Relaxed structures: Pt(111) on GeO2(0001) (quartz structure)

The metal film is strained to fit the substrate, and the learned potential PET-MAD placed it. DFT then relaxed the substrate's upper half and the film's two nearest planes, with the rest of the film rigid.

The substrate's slab alone (36 Ge and 72 O atoms), relaxed in r2SCAN+rVV10:
108
Lattice="-4.9238 8.5282 0 -9.8475 0 0 0 0 35.4232" pbc="T T F"
O -6.959 0.789 5.5
O -2.035 0.789 5.5
O -9.421 5.053 5.5
O -4.497 5.053 5.5
O -9.351 2.244 5.597
O -4.427 2.244 5.597
O -11.813 6.509 5.597
O -6.889 6.509 5.597
O -11.84 3.699 5.665
O -6.916 3.699 5.665
O -14.302 7.963 5.665
O -9.378 7.963 5.665
Ge -8.541 0.853 6.218
Ge -3.617 0.853 6.218
Ge -8.571 3.692 6.151
Ge -3.647 3.692 6.151
Ge -11.003 5.117 6.218
Ge -6.079 5.117 6.218
Ge -11.033 7.956 6.151
Ge -6.109 7.956 6.151
O -8.588 3.722 7.902
O -3.665 3.722 7.902
O -11.05 7.986 7.902
O -6.127 7.986 7.902
O -8.482 0.937 7.98
O -3.558 0.937 7.98
O -10.943 5.201 7.98
O -6.02 5.201 7.98
Ge -9.952 4.102 8.916
Ge -5.029 4.102 8.916
Ge -12.414 8.366 8.916
Ge -7.49 8.366 8.916
O -10.998 2.77 9.336
O -6.074 2.77 9.336
O -13.46 7.034 9.336
O -8.536 7.034 9.336
O -6.797 0.345 10.434
O -1.874 0.345 10.434
O -9.259 4.609 10.434
O -4.335 4.609 10.434
Ge -6.03 1.857 10.822
Ge -1.106 1.857 10.822
Ge -8.492 6.122 10.822
Ge -3.568 6.122 10.822
O -9.293 1.641 11.302
O -4.37 1.641 11.302
O -11.755 5.905 11.302
O -6.831 5.905 11.302
O -6.832 2.592 12.193
O -1.908 2.592 12.193
O -9.293 6.856 12.193
O -4.37 6.856 12.193
Ge -8.486 2.358 12.684
Ge -3.562 2.358 12.684
Ge -10.948 6.622 12.684
Ge -6.024 6.622 12.684
O -9.038 3.921 13.228
O -4.114 3.921 13.228
O -11.5 8.185 13.228
O -6.576 8.185 13.228
O -8.694 1.288 14.056
O -3.771 1.288 14.056
O -11.156 5.552 14.056
O -6.233 5.552 14.056
Ge -10.129 4.241 14.562
Ge -5.205 4.241 14.562
Ge -12.591 8.505 14.562
Ge -7.667 8.505 14.562
O -11.048 2.812 14.946
O -6.124 2.812 14.946
O -13.51 7.076 14.946
O -8.586 7.076 14.946
O -6.885 0.406 16.061
O -1.961 0.406 16.061
O -9.347 4.67 16.061
O -4.423 4.67 16.061
Ge -6.236 1.974 16.47
Ge -1.312 1.974 16.47
Ge -8.698 6.238 16.47
Ge -3.774 6.238 16.47
O -9.717 1.66 17.41
O -4.793 1.66 17.41
O -12.179 5.924 17.41
O -7.255 5.924 17.41
O -7.247 2.967 17.482
O -2.323 2.967 17.482
O -9.709 7.231 17.482
O -4.785 7.231 17.482
Ge -9.763 1.561 19.169
Ge -4.839 1.561 19.169
Ge -7.288 2.956 19.231
Ge -2.364 2.956 19.231
Ge -12.225 5.825 19.169
Ge -7.301 5.825 19.169
Ge -9.75 7.22 19.231
Ge -4.826 7.22 19.231
O -5.647 0.127 19.721
O -0.724 0.127 19.721
O -8.109 4.391 19.721
O -3.186 4.391 19.721
O -8.151 1.556 19.785
O -3.227 1.556 19.785
O -10.613 5.821 19.785
O -5.689 5.821 19.785
O -10.611 2.896 19.889
O -5.687 2.896 19.889
O -13.073 7.16 19.889
O -8.149 7.16 19.889

The strained film alone (52 Pt atoms), relaxed in r2SCAN+rVV10:
52
Lattice="-4.9238 8.5282 0 -9.8475 0 0 0 0 35.4232" pbc="T T F"
Pt -7.525 0.137 22.083
Pt -4.874 0.793 22.083
Pt -2.223 1.449 22.083
Pt -9.419 2.105 22.083
Pt -6.768 2.761 22.083
Pt -4.117 3.417 22.083
Pt -11.313 4.073 22.083
Pt -8.662 4.729 22.083
Pt -6.01 5.385 22.083
Pt -13.207 6.041 22.083
Pt -10.555 6.697 22.083
Pt -7.904 7.353 22.083
Pt -5.253 8.009 22.083
Pt -3.357 0.359 24.393
Pt -0.706 1.015 24.393
Pt -7.902 1.671 24.393
Pt -5.251 2.327 24.393
Pt -2.6 2.983 24.393
Pt -9.796 3.639 24.393
Pt -7.145 4.295 24.393
Pt -4.493 4.951 24.393
Pt -11.69 5.607 24.393
Pt -9.038 6.263 24.393
Pt -6.387 6.919 24.393
Pt -13.584 7.575 24.393
Pt -10.932 8.231 24.393
Pt -9.034 0.581 26.688
Pt -6.383 1.237 26.688
Pt -3.732 1.893 26.688
Pt -10.928 2.549 26.688
Pt -8.277 3.206 26.688
Pt -5.626 3.861 26.688
Pt -2.974 4.517 26.688
Pt -10.171 5.173 26.688
Pt -7.519 5.83 26.688
Pt -4.868 6.486 26.688
Pt -12.064 7.142 26.688
Pt -9.413 7.798 26.688
Pt -6.762 8.454 26.688
Pt -7.519 0.144 28.954
Pt -4.868 0.8 28.954
Pt -2.217 1.456 28.954
Pt -9.413 2.112 28.954
Pt -6.762 2.768 28.954
Pt -4.111 3.424 28.954
Pt -11.307 4.08 28.954
Pt -8.656 4.736 28.954
Pt -6.004 5.392 28.954
Pt -13.201 6.048 28.954
Pt -10.549 6.704 28.954
Pt -7.898 7.36 28.954
Pt -5.247 8.016 28.954
